Relaxed structures: P63mc AlN(10-10) on I41/a BaAu2O4(100)

4 cells of AlN(10-10) on 1 of BaAu2O4(100), with [1-210] along [010]; the film is strained by +3.6% and +3.4% in the plane and −1.8% along its normal. The learned potential PET-MAD placed the film on the substrate, for up to three pairs of terminations. DFT then relaxed up to 6 Å on each side of the interface, with the rest of the substrate held and the rest of the film rigid, and the same atoms of each slab alone.

The strained slab of P63mc AlN(10-10) alone (56 Al and 56 N atoms), relaxed in r2SCAN+rVV10:
112
Lattice="6.4257 0 0 0 10.2838 0 0 0 30.24" pbc="T T F"
N 1.488 4.786 6.898
N 4.7 4.786 6.899
N 1.488 9.928 6.898
N 4.701 9.928 6.899
Al 1.488 1.414 7.048
Al 4.701 1.413 7.048
Al 1.488 6.556 7.048
Al 4.7 6.555 7.048
N 3.095 2.197 7.598
N 6.307 2.197 7.598
Al 3.094 4.152 7.567
Al 6.307 4.152 7.567
N 3.094 7.339 7.598
N 6.307 7.339 7.598
Al 3.094 9.293 7.567
Al 6.307 9.293 7.567
N 3.095 4.736 9.448
N 6.307 4.736 9.448
N 3.094 9.878 9.448
N 6.307 9.878 9.448
Al 3.094 1.52 9.45
Al 6.308 1.52 9.45
Al 3.094 6.662 9.45
Al 6.307 6.662 9.45
N 1.488 2.167 10.25
N 4.701 2.166 10.25
Al 1.488 4.12 10.262
Al 4.701 4.12 10.262
N 1.488 7.308 10.25
N 4.701 7.308 10.25
Al 1.488 9.262 10.262
Al 4.701 9.262 10.262
Al 1.489 1.533 12.051
Al 4.702 1.533 12.051
N 1.488 4.732 12.066
N 4.7 4.732 12.066
Al 1.489 6.675 12.051
Al 4.702 6.675 12.051
N 1.488 9.874 12.066
N 4.7 9.874 12.066
N 3.096 2.16 12.898
N 6.308 2.16 12.898
Al 3.093 4.103 12.914
Al 6.306 4.103 12.914
N 3.096 7.301 12.898
N 6.308 7.301 12.898
Al 3.093 9.245 12.914
Al 6.306 9.245 12.914
Al 3.095 1.533 14.688
Al 6.308 1.533 14.688
N 3.094 4.732 14.704
N 6.307 4.732 14.704
Al 3.095 6.675 14.688
Al 6.308 6.675 14.688
N 3.094 9.874 14.704
N 6.307 9.874 14.704
N 1.489 2.16 15.536
N 4.702 2.16 15.536
N 1.489 7.301 15.536
N 4.702 7.301 15.536
Al 1.487 4.103 15.551
Al 4.7 4.103 15.551
Al 1.487 9.245 15.551
Al 4.7 9.245 15.551
Al 1.489 1.533 17.326
Al 4.702 1.533 17.326
N 1.488 4.732 17.342
N 4.7 4.732 17.342
Al 1.489 6.675 17.326
Al 4.702 6.675 17.326
N 1.488 9.874 17.342
N 4.7 9.874 17.342
N 3.096 2.16 18.174
N 6.308 2.16 18.174
Al 3.093 4.103 18.189
Al 6.306 4.103 18.189
N 3.096 7.301 18.174
N 6.308 7.301 18.174
Al 3.093 9.245 18.189
Al 6.306 9.245 18.189
Al 3.094 1.551 19.971
Al 6.307 1.551 19.971
N 3.094 4.741 19.99
N 6.307 4.741 19.99
Al 3.094 6.693 19.971
Al 6.307 6.693 19.971
N 3.094 9.883 19.99
N 6.307 9.883 19.99
N 1.487 2.167 20.791
N 4.7 2.167 20.791
Al 1.487 4.091 20.781
Al 4.699 4.091 20.781
N 1.487 7.309 20.791
N 4.7 7.309 20.791
Al 1.487 9.233 20.781
Al 4.699 9.233 20.781
N 1.488 4.77 22.648
N 4.7 4.77 22.648
N 1.488 9.912 22.648
N 4.7 9.912 22.648
Al 1.486 1.58 22.666
Al 4.699 1.58 22.666
Al 1.486 6.721 22.666
Al 4.699 6.721 22.666
Al 3.093 3.986 23.192
Al 6.306 3.986 23.192
Al 3.093 9.128 23.192
Al 6.306 9.128 23.192
N 3.092 2.216 23.339
N 6.305 2.216 23.339
N 3.092 7.357 23.339
N 6.305 7.357 23.339

The interface (56 Al, 24 Au, 12 Ba, 56 N and 48 O atoms), relaxed in r2SCAN+rVV10:
196
Lattice="6.4257 0 0 0 10.2838 0 0 0 50.4" pbc="T T F"
O 4.452 7.685 6.737
Au 6.336 7.292 6.833
O 1.668 10.254 6.861
O 1.77 7.362 7.413
O 4.469 0.337 7.462
Ba 0.026 1.731 7.744
Ba 3.274 5.44 8.224
Au 4.47 8.9 8.354
Au 1.531 9.106 8.396
O 1.466 0.506 9.472
O 4.625 7.196 9.462
O 2.293 3.102 9.69
O 5.466 4.655 9.706
Au 3.233 1.344 9.886
Au 6.412 6.408 9.911
O 0.967 8.143 10.104
O 4.171 9.866 10.086
O 4.982 2.147 10.405
O 1.736 5.592 10.451
Au 1.608 3.85 11.428
Au 4.839 3.859 11.43
Ba 6.383 0.005 11.519
Ba 3.171 7.732 11.544
O 1.493 2.091 12.417
O 4.706 5.622 12.417
O 5.478 8.193 12.962
O 2.265 9.804 12.962
Au 3.213 1.286 13.076
Au 0 6.427 13.076
O 4.16 3.051 13.189
O 0.948 4.662 13.189
O 4.933 0.48 13.735
O 1.72 7.233 13.735
Ba 0 2.571 14.682
Ba 3.213 5.142 14.682
Au 1.606 8.998 14.682
Au 4.819 8.998 14.682
O 1.493 0.48 15.63
O 4.706 7.233 15.63
O 2.265 3.051 16.175
O 5.478 4.662 16.175
Au 3.213 1.286 16.289
Au 0 6.427 16.289
O 0.948 8.193 16.402
O 4.16 9.804 16.402
O 4.933 2.091 16.947
O 1.72 5.622 16.947
Ba 0 0 17.895
Au 1.606 3.856 17.895
Au 4.819 3.856 17.895
Ba 3.213 7.713 17.895
O 1.493 2.091 18.843
O 4.706 5.622 18.843
O 5.478 8.193 19.388
O 2.265 9.804 19.388
Au 3.213 1.286 19.501
Au 0 6.427 19.501
O 4.16 3.051 19.615
O 0.948 4.662 19.615
O 4.933 0.48 20.16
O 1.72 7.233 20.16
Ba 0.006 2.607 21.03
Ba 3.202 5.098 21.087
Au 1.608 8.99 21.12
Au 4.836 9.009 21.095
O 4.731 7.255 22.047
O 1.468 0.447 22.095
Au 3.175 1.289 22.724
O 2.099 2.969 22.709
O 5.373 4.769 22.658
Au 6.42 6.439 22.764
O 4.202 9.836 22.81
O 0.976 8.192 22.863
O 4.905 2.223 23.102
O 1.71 5.569 23.383
Ba 3.233 7.543 24.16
Ba 6.369 0.248 24.311
Au 4.915 3.805 24.359
Au 1.686 3.85 24.44
O 4.766 5.802 25.211
Au 3.242 0.141 25.349
O 1.546 2.07 25.43
O 4.707 2.205 25.603
O 1.406 5.071 26.024
Al 4.766 6.164 26.987
Al 1.524 1.422 27.137
N 1.5 9.781 27.071
N 4.697 9.838 27.085
Al 4.724 1.5 27.207
Al 1.494 6.414 27.313
N 1.5 4.534 27.441
N 4.729 4.448 27.509
N 3.152 7.11 27.771
N 6.289 7.112 27.822
Al 6.306 9.087 27.815
Al 3.11 9.094 27.866
N 6.366 1.947 28.028
N 3.087 1.959 28.045
Al 3.163 3.827 28.089
Al 6.284 3.816 28.105
Al 3.135 6.442 29.704
Al 6.302 6.444 29.714
N 3.108 9.616 29.727
N 6.316 9.617 29.697
Al 3.103 1.27 29.777
Al 6.335 1.266 29.768
N 3.082 4.517 29.843
N 6.35 4.513 29.854
N 1.506 7.07 30.535
N 1.504 1.909 30.614
N 4.72 1.915 30.595
Al 1.505 3.857 30.648
Al 4.716 3.87 30.62
N 4.715 7.071 30.561
Al 1.498 9.006 30.571
Al 4.716 9.011 30.576
Al 1.504 1.29 32.38
Al 4.717 1.29 32.38
N 1.503 4.489 32.395
N 4.715 4.489 32.395
Al 1.504 6.432 32.38
Al 4.717 6.432 32.38
N 1.503 9.631 32.395
N 4.715 9.631 32.395
N 3.111 1.916 33.227
N 6.323 1.916 33.227
Al 3.108 3.86 33.243
Al 6.321 3.86 33.243
N 3.111 7.058 33.227
N 6.323 7.058 33.227
Al 3.108 9.002 33.243
Al 6.321 9.002 33.243
Al 3.11 1.29 35.018
Al 6.323 1.29 35.018
N 3.109 4.489 35.033
N 6.322 4.489 35.033
Al 3.11 6.432 35.018
Al 6.323 6.432 35.018
N 3.109 9.631 35.033
N 6.322 9.631 35.033
N 1.504 1.916 35.865
N 4.717 1.916 35.865
Al 1.502 3.86 35.881
Al 4.715 3.86 35.881
N 1.504 7.058 35.865
N 4.717 7.058 35.865
Al 1.502 9.002 35.881
Al 4.715 9.002 35.881
Al 1.504 1.29 37.656
Al 4.717 1.29 37.656
N 1.503 4.489 37.671
N 4.715 4.489 37.671
Al 1.504 6.432 37.656
Al 4.717 6.432 37.656
N 1.503 9.631 37.671
N 4.715 9.631 37.671
N 3.111 1.916 38.503
N 6.323 1.916 38.503
Al 3.108 3.86 38.519
Al 6.321 3.86 38.519
N 3.111 7.058 38.503
N 6.323 7.058 38.503
Al 3.108 9.002 38.519
Al 6.321 9.002 38.519
Al 3.109 1.308 40.3
Al 6.322 1.308 40.3
N 3.109 4.497 40.319
N 6.322 4.497 40.319
Al 3.109 6.45 40.3
Al 6.322 6.45 40.3
N 3.109 9.639 40.319
N 6.322 9.639 40.319
N 1.502 1.924 41.12
N 4.715 1.924 41.12
Al 1.502 3.848 41.11
Al 4.715 3.848 41.11
N 1.502 7.066 41.12
N 4.715 7.066 41.12
Al 1.502 8.99 41.11
Al 4.715 8.99 41.11
Al 1.501 1.336 42.995
Al 4.714 1.336 42.995
N 1.503 4.527 42.977
N 4.715 4.527 42.977
Al 1.501 6.478 42.995
Al 4.714 6.478 42.995
N 1.503 9.669 42.977
N 4.715 9.669 42.977
Al 3.108 3.742 43.521
Al 6.321 3.742 43.521
Al 3.108 8.884 43.521
Al 6.321 8.884 43.521
N 3.107 1.972 43.668
N 6.32 1.972 43.668
N 3.107 7.114 43.668
N 6.32 7.114 43.668

The interface (56 Al, 24 Au, 12 Ba, 56 N and 48 O atoms), relaxed in r2SCAN+rVV10:
196
Lattice="6.4257 0 0 0 10.2838 0 0 0 50.4" pbc="T T F"
O 5.466 8.144 6.521
Au 0.123 6.53 6.719
O 0.798 4.708 6.831
O 1.872 7.398 7.087
O 4.958 0.524 7.475
Ba 0.012 2.449 7.995
Ba 3.092 5.227 8.059
Au 1.688 9.019 8.186
Au 4.797 9.006 8.172
O 1.546 0.518 9.051
O 4.62 7.167 9.054
O 2.274 3.069 9.559
O 5.418 4.618 9.553
Au 3.247 1.309 9.711
Au 6.345 6.384 9.707
O 0.832 8.162 9.879
O 4.11 9.798 9.898
O 4.973 2.109 10.341
O 1.681 5.608 10.328
Ba 6.414 0.02 11.298
Au 1.599 3.852 11.29
Au 4.821 3.851 11.299
Ba 3.202 7.702 11.322
O 1.493 2.091 12.253
O 4.706 5.622 12.253
O 5.478 8.193 12.799
O 2.265 9.804 12.799
Au 3.213 1.286 12.912
Au 0 6.427 12.912
O 4.16 3.051 13.026
O 0.948 4.662 13.026
O 4.933 0.48 13.571
O 1.72 7.233 13.571
Ba 0 2.571 14.519
Ba 3.213 5.142 14.519
Au 1.606 8.998 14.519
Au 4.819 8.998 14.519
O 1.493 0.48 15.466
O 4.706 7.233 15.466
O 2.265 3.051 16.011
O 5.478 4.662 16.011
Au 3.213 1.286 16.125
Au 0 6.427 16.125
O 0.948 8.193 16.239
O 4.16 9.804 16.239
O 4.933 2.091 16.784
O 1.72 5.622 16.784
Ba 0 0 17.732
Au 1.606 3.856 17.732
Au 4.819 3.856 17.732
Ba 3.213 7.713 17.732
O 1.493 2.091 18.679
O 4.706 5.622 18.679
O 5.478 8.193 19.224
O 2.265 9.804 19.224
Au 3.213 1.286 19.338
Au 0 6.427 19.338
O 4.16 3.051 19.452
O 0.948 4.662 19.452
O 4.933 0.48 19.997
O 1.72 7.233 19.997
Ba 0.03 2.578 20.896
Ba 3.267 5.21 20.91
Au 1.617 9.015 20.963
Au 4.825 9.003 20.96
O 1.507 0.489 21.892
O 4.738 7.301 22.023
O 2.42 3.105 22.23
O 5.67 4.754 22.278
Au 3.265 1.306 22.454
Au 0.083 6.516 22.571
O 4.141 9.793 22.665
O 1.001 8.29 22.764
O 4.943 2.118 23.104
O 1.778 5.672 23.183
Au 1.593 3.793 23.914
Au 4.889 4.192 24.016
Ba 6.296 0.171 24.133
Ba 3.176 7.653 24.322
O 1.695 1.927 24.541
O 0.651 4.519 25.49
O 3.76 3.84 25.648
Au 3.49 1.804 25.701
O 3.796 10.05 25.684
Al 0.859 4.148 27.218
N 0.893 7.435 27.335
N 4.069 7.454 27.256
Al 4.044 9.314 27.309
Al 4.082 4.13 27.392
N 0.906 2.291 27.519
N 4.136 2.196 27.602
Al 0.892 9.18 27.674
Al 5.67 6.782 28.001
N 2.471 4.823 28.099
N 5.683 4.831 28.08
Al 2.502 6.768 28.053
N 5.697 9.953 28.129
Al 5.776 1.577 28.205
N 2.471 9.965 28.219
Al 2.45 1.585 28.262
Al 2.466 4.206 29.916
Al 5.705 4.205 29.903
N 2.489 7.368 29.939
N 5.688 7.374 29.915
N 5.703 2.249 29.987
N 2.482 2.259 30.019
Al 2.502 9.288 29.993
Al 5.669 9.291 29.96
Al 0.875 1.617 30.815
Al 4.096 1.626 30.807
N 0.87 4.818 30.773
N 4.09 4.806 30.765
Al 4.093 6.745 30.77
Al 0.87 6.757 30.765
N 0.868 9.946 30.777
N 4.094 9.963 30.79
N 0.874 2.239 32.586
N 4.087 2.239 32.586
Al 0.876 4.182 32.571
Al 4.088 4.182 32.571
N 0.874 7.381 32.586
N 4.087 7.381 32.586
Al 0.876 9.324 32.571
Al 4.088 9.324 32.571
Al 2.48 1.61 33.434
Al 5.693 1.61 33.434
N 2.482 4.809 33.418
N 5.695 4.809 33.418
Al 2.48 6.752 33.434
Al 5.693 6.752 33.434
N 2.482 9.951 33.418
N 5.695 9.951 33.418
N 2.481 2.239 35.224
N 5.694 2.239 35.224
Al 2.482 4.182 35.209
Al 5.695 4.182 35.209
N 2.481 7.381 35.224
N 5.694 7.381 35.224
Al 2.482 9.324 35.209
Al 5.695 9.324 35.209
Al 0.874 1.61 36.072
Al 4.086 1.61 36.072
N 0.876 4.809 36.056
N 4.089 4.809 36.056
Al 0.874 6.752 36.072
Al 4.086 6.752 36.072
N 0.876 9.951 36.056
N 4.089 9.951 36.056
Al 0.876 4.182 37.847
Al 4.088 4.182 37.847
Al 0.876 9.324 37.847
Al 4.088 9.324 37.847
N 0.874 2.239 37.862
N 4.087 2.239 37.862
N 0.874 7.381 37.862
N 4.087 7.381 37.862
Al 2.48 1.61 38.709
Al 5.693 1.61 38.709
N 2.482 4.809 38.694
N 5.695 4.809 38.694
Al 2.48 6.752 38.709
Al 5.693 6.752 38.709
N 2.482 9.951 38.694
N 5.695 9.951 38.694
N 2.481 2.248 40.51
N 5.693 2.248 40.51
Al 2.481 4.2 40.492
Al 5.693 4.2 40.492
N 2.481 7.39 40.51
N 5.693 7.39 40.51
Al 2.481 9.342 40.492
Al 5.693 9.342 40.492
Al 0.873 1.598 41.301
Al 4.086 1.598 41.301
N 0.874 4.816 41.311
N 4.087 4.816 41.311
Al 0.873 6.74 41.301
Al 4.086 6.74 41.301
N 0.874 9.958 41.311
N 4.087 9.958 41.311
N 0.874 2.277 43.168
N 4.087 2.277 43.168
Al 0.873 4.229 43.186
Al 4.086 4.229 43.186
N 0.874 7.419 43.168
N 4.087 7.419 43.168
Al 0.873 9.37 43.186
Al 4.086 9.37 43.186
Al 2.479 1.493 43.712
Al 5.692 1.493 43.712
Al 2.479 6.635 43.712
Al 5.692 6.635 43.712
N 2.479 4.865 43.859
N 5.692 4.865 43.859
N 2.479 10.007 43.859
N 5.692 10.007 43.859
